Relaxed surfaces of Tl2RaGePo4 (P-421c)

Miller indices refer to the conventional cell with roughly a = 8.3 Å, c = 9.0 Å. A slab's termination, or an adsorbate's site, needn't be the most stable one. Unless it was free, the lattice is the bulk crystal's, which may come from another functional.

A (100) slab (4 Ge, 16 Po, 4 Ra and 8 Tl atoms), relaxed in r2SCAN:
32
Lattice="8.3117 0 0 0 8.9701 0 0 0 31.9718" pbc="T T F"
Po 1.054 6.265 8.025
Po 6.724 2.873 8.497
Tl 4.134 5.356 9.334
Tl 4.267 1.004 9.667
Ge 0.033 4.598 9.82
Ra 0.163 0.067 10.159
Po 2.08 3.177 11.063
Po 6.816 6.004 11.609
Po 2.847 7.376 12.165
Po 5.804 1.538 12.474
Tl 0.003 3.666 13.815
Tl 8.268 8.108 13.928
Ra 4.187 4.498 13.98
Ge 4.102 8.96 13.967
Po 2.343 1.56 15.322
Po 5.5 7.477 15.797
Po 1.344 5.978 16.175
Po 6.499 2.925 16.65
Ge 8.258 4.495 18.005
Tl 4.112 5.347 18.044
Ra 0.031 8.957 17.991
Tl 4.159 0.82 18.156
Po 1.648 2.947 19.498
Po 7.002 6.079 19.806
Po 2.661 7.452 20.363
Po 6.235 1.308 20.909
Ra 4.319 4.418 21.813
Ge 4.189 8.857 22.151
Tl 0.111 3.481 22.305
Tl 8.29 8.099 22.638
Po 2.569 1.612 23.474
Po 5.21 7.191 23.947

A (210) slab (6 Ge, 24 Po, 6 Ra and 12 Tl atoms), relaxed in r2SCAN with the first 19 atoms held:
48
Lattice="8.9701 0 0 0 18.5855 0 0 0 29.4452" pbc="T T F"
Po 1.559 4.071 12.256
Po 6.044 5.414 12.704
Po 7.411 13.427 13.344
Ra 0 7.434 13.697
Ge 4.485 7.434 13.697
Tl 3.752 16.727 13.697
Tl 8.237 16.727 13.697
Po 7.411 1.441 14.051
Po 6.044 9.454 14.691
Po 1.559 10.798 15.139
Po 2.926 0.994 15.394
Tl 0.733 3.717 15.556
Tl 5.218 3.717 15.556
Ge 0 13.01 15.556
Ra 4.485 13.01 15.556
Po 2.926 6.441 15.717
Po 1.559 15.222 15.973
Po 6.044 16.565 16.421
Po 7.411 5.993 17.061
Po 2.965 15.405 8.025
Tl 8.243 18.29 8.611
Tl 3.797 18.384 8.648
Po 6.495 12.99 8.864
Po 7.331 2.513 9.717
Ge 4.749 14.68 9.899
Ra 0.185 14.903 10.396
Po 5.971 16.977 10.834
Po 1.464 18.373 11.234
Tl 5.476 10.953 11.519
Po 2.955 8.33 11.662
Ge 8.895 2.013 11.84
Tl 1.117 11.066 11.871
Ra 4.48 1.965 11.964
Po 3.298 13.613 12.019
Ra 0.048 18.492 17.309
Tl 3.513 9.114 17.433
Ge 4.476 18.54 17.381
Tl 8.315 9.429 17.513
Po 7.446 12.668 17.715
Po 6.074 1.917 18.454
Po 1.389 3.097 19.021
Ra 4.418 5.249 19.063
Ge 8.936 5.471 19.26
Po 2.956 17.592 19.379
Po 1.612 7.545 19.773
Tl 3.867 1.598 20.972
Tl 8.092 2.07 21.268
Po 7.286 5.159 21.365

A (211) slab (6 Ge, 24 Po, 6 Ra and 12 Tl atoms), relaxed in r2SCAN with the first 16 atoms held:
48
Lattice="12.229 0 0 -0.9305 14.7569 0 0 0 25.1066" pbc="T T F"
Tl 8.402 9.953 11.435
Po 2.577 14.209 11.394
Ge 3.29 2.163 11.715
Ge 2.825 9.541 11.715
Po 2.75 6.812 11.926
Tl 9.942 1.751 11.996
Po 9.187 5.195 12.509
Po 5.186 10.519 12.697
Po 9.014 13.076 12.686
Po 0.928 2.719 12.985
Po 5.359 3.122 13.23
Tl 11.691 7.434 13.151
Po 0.755 10.6 13.162
Ra 6.114 7.022 13.432
Ra 5.649 14.401 13.432
Tl 0.072 13.989 13.713
Po 9.268 4.615 7.895
Tl 4.215 0.15 8.278
Po 8.481 11.819 8.356
Tl 3.499 6.755 8.694
Ge 8.567 14.346 8.936
Po 11.785 0.843 8.962
Ge 9.022 6.909 9.043
Po 2.41 10.061 9.105
Po 3.261 3.212 9.222
Po 11.24 8.279 9.544
Po 6.581 7.8 9.569
Tl 5.198 12.066 9.671
Po 7.279 0.753 9.787
Tl 6.647 4.178 10.143
Ra -0.068 4.673 10.136
Ra -0.494 12.164 10.175
Po 9.043 9.134 14.856
Tl 2.795 5.04 15.11
Ge 9.342 4.511 15.188
Ge 8.984 11.858 15.164
Po 9.16 1.789 15.398
Tl 3.601 11.403 15.591
Po 3.558 -0.001 15.835
Po 11.747 5.37 16.223
Po 3.726 7.987 16.267
Ra 0.455 1.676 16.412
Ra 0.266 9.115 16.419
Po 6.708 12.544 16.424
Po 7.294 5.61 16.517
Tl 5.877 2.384 16.555
Po 11.169 12.606 16.587
Tl 6.667 9.059 17.361
